Relaxed point defects in Ga9Se9Sb7 (R3)

Each is one defect in a periodic cell, named by the atoms that it adds and removes. Nearby atoms may have rearranged, and its site needn't be the most stable one. Unless it was free, the lattice is the bulk crystal's, which may come from another functional.

One Ga vacancy (Ga17Sb14Se18, charge -1), loosely relaxed in r2SCAN+rVV10:
49
Lattice="-5.5649 -9.6387 0 -11.1299 0 0 -5.5649 -3.2129 -13.7105" pbc="T T T"
Ga -16.672 -11.76 -12.619
Ga -12.892 -11.805 -12.59
Ga -18.524 -8.567 -12.6
Ga -16.698 -5.256 -12.566
Ga -20.369 -11.76 -12.457
Ga -9.23 -5.322 -12.451
Ga -11.104 -8.475 -12.234
Ga -12.92 -5.338 -12.233
Se -14.763 -10.335 -12.054
Se -16.342 -7.611 -12.04
Se -18.459 -10.678 -11.34
Se -11.109 -10.726 -11.255
Se -7.388 -4.238 -11.276
Se -9.081 -7.454 -11.241
Se -14.874 -4.243 -11.231
Se -10.994 -4.131 -11.244
Se -12.842 -7.382 -11.041
Sb -15.932 -7.341 -7.839
Sb -12.714 -4.6 -7.813
Sb -9.496 -1.854 -7.82
Sb -7.963 -10.056 -7.697
Sb -11.849 -8.758 -7.716
Sb -8.706 -5.919 -7.669
Sb -5.554 -3.184 -7.685
Sb -14.325 -9.195 -6.227
Sb -15.073 -5.12 -6.192
Sb -11.873 -2.327 -6.205
Sb -7.095 -7.8 -6.099
Sb -11.134 -6.425 -6.142
Sb -7.943 -3.624 -6.075
Sb -10.28 -10.59 -6.036
Se -1.944 -1.108 -2.551
Se -13.073 -7.54 -2.516
Se -3.89 -4.277 -2.379
Se -5.681 -1.218 -2.379
Se -9.274 -1.116 -2.361
Se -5.588 -7.446 -2.349
Se -9.359 -7.437 -2.234
Se -11.127 -4.376 -2.204
Se -7.691 -4.422 -1.747
Ga -11.248 -8.66 -1.317
Ga -7.438 -8.645 -1.298
Ga -13.135 -5.406 -1.302
Ga -11.229 -2.101 -1.278
Ga -14.875 -8.59 -1.209
Ga -3.742 -2.143 -1.198
Ga -5.586 -5.394 -0.954
Ga -7.499 -2.117 -0.95
Ga -9.549 -5.508 -0.463

One Ga vacancy (Ga17Sb14Se18, charge -3), loosely relaxed in r2SCAN+rVV10:
49
Lattice="-5.5649 -9.6387 0 -11.1299 0 0 -5.5649 -3.2129 -13.7105" pbc="T T T"
Ga -14.757 -8.52 -13.46
Ga -20.413 -11.801 -12.498
Ga -16.641 -11.757 -12.524
Ga -13.044 -11.769 -12.514
Ga -18.524 -8.557 -12.522
Ga -11.186 -8.503 -12.454
Ga -16.727 -5.416 -12.509
Ga -12.97 -5.43 -12.46
Ga -9.265 -5.347 -12.463
Se -14.843 -10.613 -11.439
Se -16.633 -7.566 -11.449
Se -18.545 -10.73 -11.344
Se -11.138 -10.708 -11.34
Se -9.251 -7.504 -11.304
Se -14.854 -4.306 -11.322
Se -11.124 -4.26 -11.312
Se -7.411 -4.273 -11.296
Se -12.981 -7.483 -11.244
Sb -9.587 -1.843 -7.672
Sb -7.943 -10.06 -7.575
Sb -11.891 -8.716 -7.626
Sb -15.941 -7.332 -7.65
Sb -12.727 -4.579 -7.595
Sb -5.573 -3.203 -7.622
Sb -8.754 -5.942 -7.542
Sb -14.318 -9.205 -6.069
Sb -10.322 -10.584 -5.979
Sb -15.125 -5.086 -6.006
Sb -7.958 -3.624 -5.98
Sb -11.916 -2.31 -5.965
Sb -7.137 -7.8 -5.934
Sb -11.153 -6.445 -5.95
Se -12.998 -7.506 -2.398
Se -9.287 -7.411 -2.359
Se -7.393 -4.291 -2.412
Se -3.697 -4.263 -2.352
Se -9.275 -1.104 -2.361
Se -1.861 -1.055 -2.406
Se -5.56 -7.472 -2.348
Se -11.046 -4.35 -2.314
Se -5.58 -1.068 -2.336
Ga -14.847 -8.587 -1.218
Ga -11.067 -8.524 -1.247
Ga -7.507 -8.528 -1.245
Ga -12.927 -5.326 -1.242
Ga -5.624 -5.284 -1.193
Ga -7.415 -2.251 -1.2
Ga -11.167 -2.229 -1.242
Ga -3.697 -2.122 -1.199

One Ga vacancy (Ga17Sb14Se18, charge -2, atomic moments summing to 0.7 μB), loosely relaxed in r2SCAN+rVV10:
49
Lattice="-5.5649 -9.6387 0 -11.1299 0 0 -5.5649 -3.2129 -13.7105" pbc="T T T"
Ga -20.407 -11.801 -12.457
Ga -16.681 -11.796 -12.489
Ga -12.989 -11.8 -12.474
Ga -18.567 -8.571 -12.479
Ga -16.727 -5.35 -12.464
Ga -11.118 -8.529 -12.432
Ga -12.963 -5.348 -12.42
Ga -9.269 -5.349 -12.417
Se -14.84 -10.543 -11.614
Se -16.56 -7.593 -11.622
Se -13.062 -7.532 -11.472
Se -18.539 -10.731 -11.291
Se -11.126 -10.707 -11.28
Se -9.248 -7.492 -11.224
Se -14.853 -4.291 -11.25
Se -11.104 -4.261 -11.222
Se -7.423 -4.275 -11.225
Sb -11.905 -8.707 -7.69
Sb -15.947 -7.347 -7.72
Sb -12.729 -4.602 -7.677
Sb -5.582 -3.208 -7.687
Sb -9.546 -1.853 -7.709
Sb -7.945 -10.063 -7.642
Sb -8.746 -5.939 -7.599
Sb -10.332 -10.581 -6.061
Sb -14.317 -9.196 -6.122
Sb -15.125 -5.092 -6.087
Sb -11.911 -2.324 -6.062
Sb -7.137 -7.807 -6
Sb -11.149 -6.446 -6.025
Sb -7.938 -3.641 -6.016
Se -12.995 -7.5 -2.394
Se -5.558 -7.474 -2.354
Se -3.703 -4.244 -2.391
Se -9.279 -1.091 -2.363
Se -5.564 -1.084 -2.381
Se -1.874 -1.063 -2.414
Se -9.284 -7.359 -2.122
Se -11.006 -4.362 -2.082
Se -7.497 -4.324 -2.092
Ga -14.843 -8.579 -1.196
Ga -11.127 -8.58 -1.201
Ga -7.433 -8.579 -1.191
Ga -13.003 -5.348 -1.192
Ga -5.536 -5.322 -1.15
Ga -11.173 -2.136 -1.183
Ga -3.705 -2.125 -1.172
Ga -7.406 -2.13 -1.14
Ga -9.268 -5.354 -0.035

One Sb vacancy (Ga18Sb13Se18, charge -1), loosely relaxed in r2SCAN+rVV10:
49
Lattice="-5.5649 -9.6387 0 -11.1299 0 0 -5.5649 -3.2129 -13.7105" pbc="T T T"
Ga -20.4 -11.804 -12.48
Ga -16.687 -11.788 -12.496
Ga -12.963 -11.78 -12.493
Ga -18.564 -8.586 -12.497
Ga -14.843 -8.567 -12.505
Ga -11.136 -8.58 -12.473
Ga -16.702 -5.36 -12.473
Ga -12.988 -5.36 -12.464
Ga -9.268 -5.349 -12.471
Se -18.539 -10.727 -11.309
Se -14.823 -10.706 -11.319
Se -11.114 -10.721 -11.286
Se -16.708 -7.519 -11.313
Se -12.997 -7.504 -11.291
Se -9.28 -7.505 -11.304
Se -14.846 -4.301 -11.271
Se -11.121 -4.287 -11.288
Se -7.412 -4.272 -11.281
Sb -8.719 -5.962 -7.754
Sb -18.852 -9.911 -7.664
Sb -12.008 -9.005 -7.651
Sb -15.703 -7.227 -7.603
Sb -12.436 -4.382 -7.567
Sb -5.473 -3.176 -7.644
Sb -10.384 -1.894 -7.642
Sb -8.157 -3.556 -6.335
Sb -11.122 -6.574 -6.229
Sb -10.11 -10.595 -6.093
Sb -14.52 -9.391 -6.093
Sb -7.021 -7.629 -6.108
Sb -14.874 -4.904 -6.036
Se -12.984 -7.513 -2.415
Se -9.264 -7.501 -2.411
Se -5.543 -7.496 -2.4
Se -11.142 -4.28 -2.412
Se -7.412 -4.285 -2.397
Se -3.717 -4.271 -2.364
Se -9.274 -1.09 -2.382
Se -5.571 -1.083 -2.382
Se -1.851 -1.075 -2.409
Ga -14.834 -8.582 -1.207
Ga -11.125 -8.573 -1.219
Ga -7.407 -8.57 -1.223
Ga -12.988 -5.373 -1.221
Ga -9.281 -5.352 -1.232
Ga -5.575 -5.362 -1.192
Ga -7.421 -2.154 -1.186
Ga -11.139 -2.148 -1.201
Ga -3.702 -2.129 -1.189

One Se vacancy (Ga18Sb14Se17, charge -2), loosely relaxed in r2SCAN+rVV10:
49
Lattice="-5.5649 -9.6387 0 -11.1299 0 0 -5.5649 -3.2129 -13.7105" pbc="T T T"
Ga -14.641 -8.458 -12.679
Ga -16.648 -11.767 -12.587
Ga -12.954 -11.787 -12.561
Ga -18.531 -8.564 -12.593
Ga -16.701 -5.333 -12.566
Ga -20.404 -11.806 -12.474
Ga -11.099 -8.569 -12.502
Ga -9.287 -5.366 -12.458
Ga -12.978 -5.316 -12.487
Se -14.798 -10.626 -11.457
Se -16.62 -7.522 -11.481
Se -18.506 -10.708 -11.377
Se -11.123 -10.74 -11.284
Se -9.193 -7.519 -11.286
Se -14.885 -4.287 -11.262
Se -7.412 -4.277 -11.325
Se -11.089 -4.207 -11.279
Se -12.904 -7.443 -11.2
Sb -7.966 -10.058 -7.589
Sb -11.905 -8.739 -7.595
Sb -15.926 -7.352 -7.626
Sb -8.742 -5.917 -7.556
Sb -12.739 -4.572 -7.639
Sb -5.6 -3.193 -7.558
Sb -9.53 -1.84 -7.561
Sb -15.1 -5.089 -6.053
Sb -10.304 -10.576 -5.969
Sb -14.311 -9.174 -6.013
Sb -7.153 -7.803 -5.995
Sb -11.158 -6.423 -6.015
Sb -11.941 -2.311 -6.022
Sb -7.952 -3.671 -5.914
Se -5.539 -7.596 -2.409
Se -13.005 -7.526 -2.436
Se -9.237 -7.391 -2.421
Se -11.029 -4.32 -2.389
Se -2.007 -1.141 -2.419
Se -9.367 -1.037 -2.429
Se -3.913 -4.344 -2.328
Se -5.753 -1.215 -2.322
Ga -11.096 -8.579 -1.319
Ga -7.468 -8.601 -1.301
Ga -12.995 -5.343 -1.321
Ga -8.442 -4.876 -1.318
Ga -11.209 -2.17 -1.304
Ga -14.842 -8.6 -1.198
Ga -5.97 -5.46 -1.237
Ga -7.741 -2.443 -1.215
Ga -3.85 -2.21 -1.184

One Se vacancy (Ga18Sb14Se17, charge -1, atomic moments summing to 0.6 μB), loosely relaxed in r2SCAN+rVV10:
49
Lattice="-5.5649 -9.6387 0 -11.1299 0 0 -5.5649 -3.2129 -13.7105" pbc="T T T"
Ga -16.672 -11.774 -12.589
Ga -12.972 -11.802 -12.556
Ga -18.548 -8.581 -12.589
Ga -14.713 -8.491 -12.61
Ga -16.731 -5.336 -12.564
Ga -20.399 -11.79 -12.517
Ga -11.18 -8.555 -12.47
Ga -13.004 -5.383 -12.471
Ga -9.275 -5.348 -12.495
Se -16.669 -7.515 -11.451
Se -18.517 -10.715 -11.377
Se -14.822 -10.664 -11.435
Se -11.127 -10.736 -11.324
Se -9.247 -7.514 -11.347
Se -14.886 -4.283 -11.318
Se -7.425 -4.277 -11.309
Se -11.12 -4.246 -11.336
Se -12.961 -7.467 -11.162
Sb -7.956 -10.065 -7.595
Sb -11.897 -8.739 -7.564
Sb -15.913 -7.355 -7.606
Sb -12.727 -4.585 -7.632
Sb -5.59 -3.198 -7.551
Sb -9.519 -1.855 -7.551
Sb -8.731 -5.926 -7.536
Sb -10.289 -10.581 -5.972
Sb -14.307 -9.189 -6.004
Sb -7.143 -7.82 -5.987
Sb -11.145 -6.425 -6.004
Sb -15.091 -5.089 -6.041
Sb -11.938 -2.319 -6.027
Sb -7.935 -3.678 -5.906
Se -12.987 -7.507 -2.487
Se -1.955 -1.104 -2.468
Se -5.548 -7.522 -2.397
Se -9.206 -7.353 -2.402
Se -10.999 -4.302 -2.391
Se -9.311 -1.073 -2.418
Se -3.88 -4.321 -2.326
Se -5.718 -1.199 -2.331
Ga -7.439 -8.597 -1.291
Ga -11.109 -8.546 -1.316
Ga -12.967 -5.361 -1.311
Ga -8.642 -4.975 -1.295
Ga -11.194 -2.142 -1.299
Ga -14.819 -8.579 -1.239
Ga -5.921 -5.368 -1.218
Ga -7.635 -2.447 -1.213
Ga -3.785 -2.168 -1.214

One interstitial Ga atom (Ga19Sb14Se18, charge +1), loosely relaxed in r2SCAN+rVV10:
51
Lattice="-5.5649 -9.6387 0 -11.1299 0 0 -5.5649 -3.2129 -13.7105" pbc="T T T"
Ga -16.676 -11.752 -12.565
Ga -18.533 -8.599 -12.567
Ga -14.876 -8.583 -12.585
Ga -20.406 -11.795 -12.505
Ga -12.962 -11.783 -12.517
Ga -11.124 -8.597 -12.516
Ga -16.705 -5.345 -12.515
Ga -13.005 -5.338 -12.508
Ga -9.252 -5.338 -12.51
Se -18.528 -10.723 -11.355
Se -14.829 -10.695 -11.377
Se -16.706 -7.515 -11.38
Se -13.006 -7.508 -11.365
Se -9.258 -7.509 -11.353
Se -11.119 -10.713 -11.3
Se -14.851 -4.292 -11.297
Se -11.122 -4.263 -11.342
Se -7.414 -4.273 -11.298
Ga -11.188 -6.475 -9.234
Sb -15.911 -7.317 -7.707
Sb -5.553 -3.209 -7.699
Sb -9.553 -1.824 -7.697
Sb -7.937 -10.1 -7.641
Sb -8.807 -5.943 -7.454
Sb -11.914 -8.686 -7.38
Sb -12.689 -4.599 -7.381
Sb -14.445 -9.195 -6.052
Sb -7.104 -7.844 -6.068
Sb -7.92 -3.592 -6.067
Sb -10.253 -10.659 -6.028
Sb -15.197 -5.097 -6.04
Sb -11.85 -2.223 -5.997
Sb -11.109 -6.431 -5.732
Se -12.993 -7.511 -2.457
Se -9.239 -7.508 -2.456
Se -11.138 -4.271 -2.454
Se -5.536 -7.495 -2.429
Se -7.396 -4.283 -2.401
Se -3.713 -4.261 -2.412
Se -9.274 -1.086 -2.43
Se -5.575 -1.083 -2.412
Se -1.86 -1.062 -2.439
Ga -11.118 -8.561 -1.286
Ga -12.987 -5.369 -1.284
Ga -9.284 -5.358 -1.295
Ga -14.835 -8.587 -1.237
Ga -7.393 -8.568 -1.244
Ga -5.551 -5.366 -1.23
Ga -11.14 -2.134 -1.246
Ga -7.431 -2.14 -1.224
Ga -3.705 -2.127 -1.229

One interstitial Ga atom (Ga19Sb14Se18, charge +3), loosely relaxed in r2SCAN+rVV10:
51
Lattice="-5.5649 -9.6387 0 -11.1299 0 0 -5.5649 -3.2129 -13.7105" pbc="T T T"
Ga -16.733 -5.361 -12.453
Ga -20.403 -11.8 -12.442
Ga -16.683 -11.801 -12.374
Ga -12.996 -11.775 -12.448
Ga -18.601 -8.591 -12.393
Ga -11.162 -8.552 -12.431
Ga -14.862 -8.525 -12.383
Ga -9.289 -5.357 -12.427
Ga -12.984 -5.35 -12.424
Se -18.56 -10.747 -11.252
Se -14.82 -10.687 -11.264
Se -11.131 -10.713 -11.286
Se -16.754 -7.483 -11.261
Se -14.867 -4.298 -11.275
Se -7.431 -4.276 -11.261
Se -13.005 -7.475 -11.224
Se -9.305 -7.5 -11.233
Se -11.125 -4.297 -11.214
Sb -11.936 -8.943 -7.878
Sb -8.476 -5.93 -7.857
Sb -12.886 -4.37 -7.896
Sb -19.022 -10.079 -7.669
Sb -15.815 -7.321 -7.694
Sb -5.492 -3.193 -7.684
Sb -9.56 -1.848 -7.689
Sb -11.117 -6.408 -6.87
Sb -14.239 -9.213 -6.155
Sb -7.911 -3.674 -6.156
Sb -10.274 -10.544 -6.116
Sb -7.076 -7.797 -6.128
Sb -15.034 -5.062 -6.096
Sb -11.91 -2.328 -6.086
Ga -11.171 -6.487 -4.033
Se -5.564 -7.471 -2.396
Se -7.438 -4.271 -2.358
Se -3.73 -4.272 -2.351
Se -9.28 -1.091 -2.396
Se -5.577 -1.058 -2.355
Se -1.893 -1.065 -2.417
Se -12.964 -7.496 -2.284
Se -9.302 -7.456 -2.268
Se -11.16 -4.323 -2.303
Ga -14.927 -8.619 -1.186
Ga -7.358 -8.599 -1.188
Ga -5.59 -5.344 -1.16
Ga -11.167 -2.069 -1.206
Ga -7.428 -2.134 -1.152
Ga -3.724 -2.134 -1.158
Ga -11.124 -8.63 -1.079
Ga -13.069 -5.336 -1.103
Ga -9.245 -5.289 -1.089

One interstitial Ga atom (Ga19Sb14Se18, charge -1), relaxed in r2SCAN+rVV10:
51
Lattice="-5.5649 -9.6387 0 -11.1299 0 0 -5.5649 -3.2129 -13.7105" pbc="T T T"
Ga -16.777 -12.163 -12.459
Ga -13.019 -12.144 -12.478
Ga -14.927 -8.928 -12.475
Ga -20.473 -12.131 -12.425
Ga -18.619 -8.908 -12.359
Ga -11.202 -8.919 -12.425
Ga -16.742 -5.698 -12.415
Ga -13.045 -5.7 -12.439
Ga -9.341 -5.679 -12.403
Se -14.9 -11.091 -11.33
Se -11.201 -11.052 -11.253
Se -13.081 -7.864 -11.283
Se -18.606 -11.083 -11.229
Se -16.732 -7.842 -11.223
Se -9.365 -7.823 -11.219
Se -14.88 -4.632 -11.235
Se -11.204 -4.638 -11.215
Se -7.464 -4.62 -11.24
Sb -5.434 -3.198 -8.029
Sb -7.483 -9.114 -7.937
Sb -12.062 -7.286 -7.861
Sb -14.848 -10.563 -7.663
Sb -8.705 -5.259 -7.665
Sb -10.37 -9.702 -7.621
Sb -15.725 -6.112 -7.526
Sb -12.445 -3.544 -7.305
Sb -7.701 -2.975 -6.275
Sb -7.011 -6.98 -6.079
Sb -17.235 -10.74 -5.992
Sb -13.982 -8.447 -6.006
Sb -10.891 -5.605 -5.831
Sb -14.894 -3.958 -5.844
Ga -11.187 -8.6 -5.174
Se -9.338 -7.852 -2.359
Se -5.614 -7.842 -2.36
Se -7.49 -4.626 -2.366
Se -9.337 -1.402 -2.354
Se -5.622 -1.44 -2.374
Se -13.046 -7.813 -2.313
Se -11.228 -4.609 -2.309
Se -1.925 -1.439 -2.337
Se -3.77 -4.644 -2.247
Ga -11.199 -8.937 -1.181
Ga -7.473 -8.918 -1.185
Ga -9.351 -5.7 -1.187
Ga -7.488 -2.486 -1.171
Ga -14.907 -8.9 -1.144
Ga -13.047 -5.708 -1.071
Ga -5.664 -5.718 -1.141
Ga -11.185 -2.469 -1.137
Ga -3.783 -2.475 -1.122

One interstitial Ga atom (Ga19Sb14Se18, charge -3), loosely relaxed in r2SCAN+rVV10:
51
Lattice="-5.5649 -9.6387 0 -11.1299 0 0 -5.5649 -3.2129 -13.7105" pbc="T T T"
Ga -16.93 -11.727 -12.681
Ga -20.956 -11.753 -12.557
Ga -18.731 -8.639 -12.599
Ga -13.179 -5.211 -12.61
Ga -14.991 -8.553 -12.485
Ga -16.757 -5.319 -12.486
Ga -9.396 -5.341 -12.546
Ga -13.013 -11.647 -12.333
Ga -11.31 -8.677 -12.334
Se -18.79 -10.771 -11.472
Se -11.257 -4.214 -11.47
Se -16.909 -7.512 -11.392
Se -9.393 -7.482 -11.357
Se -13.164 -7.351 -11.386
Se -7.532 -4.267 -11.351
Se -15.088 -10.699 -11.346
Se -14.96 -4.3 -11.226
Se -11.521 -10.514 -10.717
Ga -13.297 -9.284 -8.968
Sb -12.562 -4.613 -8.005
Sb -7.965 -9.882 -7.92
Sb -15.732 -7.668 -7.91
Sb -5.257 -3.28 -7.748
Sb -8.528 -5.738 -7.618
Sb -14.501 -11.309 -7.405
Sb -11.699 -8.618 -6.708
Sb -14.828 -5.344 -6.424
Sb -12.35 -2.321 -6.276
Sb -7.066 -7.799 -6.177
Sb -10.937 -5.879 -6.023
Sb -7.436 -3.654 -5.952
Sb -4.052 -1.409 -5.924
Sb -14.38 -8.982 -5.72
Se -12.92 -7.406 -2.737
Se -9.386 -1.238 -2.663
Se -5.641 -1.084 -2.474
Se -5.474 -7.579 -2.356
Se -9.215 -7.511 -2.391
Se -11.207 -4.26 -2.377
Se -3.845 -4.306 -2.386
Se -7.427 -4.379 -2.264
Se -1.913 -1.015 -2.295
Ga -11.23 -8.511 -1.391
Ga -13.072 -5.428 -1.327
Ga -7.566 -2.106 -1.315
Ga -14.543 -8.784 -1.227
Ga -9.367 -5.383 -1.201
Ga -11.138 -2.115 -1.214
Ga -3.806 -2.15 -1.247
Ga -7.336 -8.494 -1.083
Ga -5.593 -5.526 -1.083

One interstitial Ga atom (Ga19Sb14Se18, charge +2, atomic moments summing to 0.6 μB), loosely relaxed in r2SCAN+rVV10:
51
Lattice="-5.5649 -9.6387 0 -11.1299 0 0 -5.5649 -3.2129 -13.7105" pbc="T T T"
Ga -20.432 -11.81 -12.403
Ga -16.685 -11.802 -12.404
Ga -12.985 -11.768 -12.425
Ga -18.597 -8.589 -12.414
Ga -11.164 -8.569 -12.418
Ga -14.867 -8.53 -12.414
Ga -16.734 -5.362 -12.422
Ga -9.274 -5.359 -12.416
Ga -13.001 -5.342 -12.415
Se -18.557 -10.747 -11.268
Se -14.833 -10.681 -11.278
Se -16.753 -7.503 -11.261
Se -11.136 -10.711 -11.233
Se -13.013 -7.478 -11.233
Se -9.306 -7.51 -11.235
Se -14.876 -4.308 -11.231
Se -11.122 -4.297 -11.225
Se -7.43 -4.261 -11.235
Sb -11.943 -8.936 -7.904
Sb -8.451 -5.909 -7.922
Sb -12.873 -4.371 -7.933
Sb -7.899 -10.04 -7.711
Sb -15.815 -7.316 -7.696
Sb -5.495 -3.182 -7.687
Sb -9.532 -1.835 -7.715
Sb -11.093 -6.404 -6.935
Sb -7.915 -3.692 -6.154
Sb -10.268 -10.524 -6.117
Sb -14.227 -9.206 -6.132
Sb -7.098 -7.772 -6.127
Sb -15.007 -5.053 -6.103
Sb -11.911 -2.316 -6.126
Ga -11.186 -6.503 -4.075
Se -5.565 -7.49 -2.371
Se -9.294 -1.084 -2.367
Se -1.879 -1.066 -2.388
Se -13.012 -7.517 -2.281
Se -9.27 -7.486 -2.287
Se -11.157 -4.292 -2.311
Se -7.427 -4.272 -2.343
Se -3.74 -4.274 -2.34
Se -5.577 -1.074 -2.342
Ga -7.359 -8.602 -1.152
Ga -11.16 -2.076 -1.158
Ga -14.935 -8.625 -1.13
Ga -11.13 -8.615 -1.109
Ga -5.589 -5.361 -1.142
Ga -13.056 -5.342 -1.12
Ga -9.258 -5.312 -1.119
Ga -7.439 -2.133 -1.141
Ga -3.714 -2.136 -1.143

One interstitial Ga atom (Ga19Sb14Se18, charge -2, atomic moments summing to 0.5 μB), relaxed in r2SCAN+rVV10:
51
Lattice="-5.5649 -9.6387 0 -11.1299 0 0 -5.5649 -3.2129 -13.7105" pbc="T T T"
Ga -16.907 -11.748 -12.658
Ga -20.843 -11.699 -12.551
Ga -18.697 -8.614 -12.566
Ga -13.162 -5.215 -12.579
Ga -14.984 -8.536 -12.494
Ga -16.765 -5.317 -12.482
Ga -9.389 -5.34 -12.525
Ga -13.041 -11.671 -12.365
Ga -11.293 -8.652 -12.363
Se -18.734 -10.755 -11.443
Se -15.071 -10.69 -11.355
Se -16.877 -7.494 -11.355
Se -13.151 -7.362 -11.372
Se -11.244 -4.225 -11.425
Se -9.384 -7.489 -11.344
Se -14.96 -4.263 -11.258
Se -7.53 -4.264 -11.333
Se -11.51 -10.534 -10.806
Ga -13.234 -9.447 -8.958
Sb -12.597 -4.547 -7.961
Sb -7.979 -9.898 -7.94
Sb -15.673 -7.675 -7.822
Sb -5.274 -3.286 -7.808
Sb -8.568 -5.736 -7.735
Sb -14.639 -11.299 -7.365
Sb -11.734 -8.599 -6.74
Sb -14.869 -5.288 -6.393
Sb -7.09 -7.764 -6.253
Sb -12.388 -2.275 -6.216
Sb -10.922 -5.888 -6.06
Sb -9.684 -11.031 -5.966
Sb -7.48 -3.675 -6.042
Sb -14.375 -9.01 -5.653
Se -12.938 -7.433 -2.668
Se -9.367 -1.235 -2.605
Se -5.632 -1.096 -2.467
Se -5.491 -7.578 -2.382
Se -9.225 -7.515 -2.39
Se -11.202 -4.27 -2.4
Se -3.825 -4.31 -2.372
Se -7.423 -4.376 -2.295
Se -1.911 -1.03 -2.317
Ga -11.21 -8.539 -1.367
Ga -13.052 -5.415 -1.297
Ga -7.534 -2.135 -1.289
Ga -14.61 -8.759 -1.242
Ga -9.36 -5.376 -1.216
Ga -3.793 -2.151 -1.232
Ga -11.156 -2.139 -1.212
Ga -7.347 -8.514 -1.114
Ga -5.59 -5.517 -1.107

One interstitial Sb atom (Ga18Sb15Se18, charge +1), loosely relaxed in r2SCAN+rVV10:
51
Lattice="-5.5649 -9.6387 0 -11.1299 0 0 -5.5649 -3.2129 -13.7105" pbc="T T T"
Ga -20.779 -11.961 -12.459
Ga -17.104 -11.936 -12.477
Ga -18.958 -8.737 -12.456
Ga -15.219 -8.713 -12.463
Ga -13.362 -11.942 -12.436
Ga -11.515 -8.742 -12.449
Ga -17.065 -5.532 -12.422
Ga -13.369 -5.537 -12.445
Ga -9.659 -5.535 -12.436
Se -18.943 -10.878 -11.266
Se -15.24 -10.865 -11.313
Se -11.495 -10.883 -11.27
Se -17.087 -7.684 -11.259
Se -13.361 -7.676 -11.251
Se -7.798 -4.45 -11.271
Se -11.512 -4.434 -11.292
Se -9.667 -7.669 -11.245
Se -15.21 -4.456 -11.249
Sb -13.687 -11.063 -8.047
Sb -10.949 -2.194 -7.991
Sb -15.134 -6.874 -7.925
Sb -7.435 -8.96 -7.836
Sb -11.66 -5.003 -7.624
Sb -4.286 -2.693 -7.529
Sb -7.836 -4.941 -7.409
Sb -10.131 -8.059 -7.133
Sb -14.381 -9.005 -6.152
Sb -6.236 -6.966 -6.14
Sb -14.105 -4.847 -6.082
Sb -6.755 -2.757 -5.909
Sb -16.977 -10.452 -5.553
Sb -9.003 -10.323 -5.637
Sb -9.848 -5.705 -5.51
Se -13.379 -7.654 -2.389
Se -7.802 -4.469 -2.369
Se -11.526 -4.444 -2.353
Se -4.109 -4.443 -2.368
Se -9.644 -1.258 -2.351
Se -5.941 -1.237 -2.355
Se -9.651 -7.68 -2.33
Se -5.953 -7.678 -2.336
Se -2.221 -1.254 -2.28
Ga -15.214 -8.743 -1.181
Ga -11.541 -8.73 -1.187
Ga -13.39 -5.524 -1.183
Ga -9.667 -5.518 -1.181
Ga -5.948 -5.525 -1.171
Ga -7.791 -2.333 -1.173
Ga -7.802 -8.738 -1.138
Ga -11.491 -2.327 -1.135
Ga -4.108 -2.322 -1.149

One interstitial Sb atom (Ga18Sb15Se18, charge +3), loosely relaxed in r2SCAN+rVV10:
51
Lattice="-5.5649 -9.6387 0 -11.1299 0 0 -5.5649 -3.2129 -13.7105" pbc="T T T"
Ga -13.036 -11.788 -12.472
Ga -14.925 -8.594 -12.484
Ga -16.74 -5.374 -12.476
Ga -20.442 -11.832 -12.434
Ga -16.706 -11.81 -12.365
Ga -18.613 -8.58 -12.438
Ga -11.165 -8.581 -12.446
Ga -9.316 -5.372 -12.428
Ga -13.044 -5.326 -12.446
Se -18.597 -10.731 -11.28
Se -14.852 -10.703 -11.251
Se -11.165 -10.734 -11.284
Se -16.754 -7.512 -11.285
Se -13.06 -7.496 -11.336
Se -7.451 -4.288 -11.284
Se -9.328 -7.518 -11.234
Se -14.901 -4.318 -11.234
Se -11.163 -4.326 -11.23
Sb -11.69 -8.693 -8.326
Sb -5.606 -3.3 -7.806
Sb -12.692 -4.359 -7.734
Sb -18.704 -9.973 -7.593
Sb -8.326 -5.926 -7.566
Sb -9.448 -1.936 -7.557
Sb -15.843 -7.189 -7.54
Sb -10.216 -10.529 -6.571
Sb -11.01 -6.448 -6.581
Sb -13.93 -9.122 -6.518
Sb -14.993 -4.89 -6.056
Sb -7.772 -3.631 -5.906
Sb -11.791 -2.293 -5.887
Sb -6.953 -7.788 -5.784
Sb -11.661 -8.654 -4.681
Se -9.338 -7.531 -2.389
Se -5.584 -7.503 -2.362
Se -11.19 -4.3 -2.413
Se -3.772 -4.283 -2.384
Se -9.323 -1.096 -2.434
Se -1.906 -1.086 -2.394
Se -7.459 -4.309 -2.319
Se -5.624 -1.081 -2.311
Se -13.011 -7.535 -2.233
Ga -14.944 -8.656 -1.162
Ga -7.451 -8.591 -1.207
Ga -9.356 -5.368 -1.204
Ga -5.593 -5.372 -1.156
Ga -13.046 -5.284 -1.174
Ga -11.171 -2.158 -1.216
Ga -7.522 -2.156 -1.169
Ga -3.718 -2.172 -1.165
Ga -11.116 -8.604 -1.067
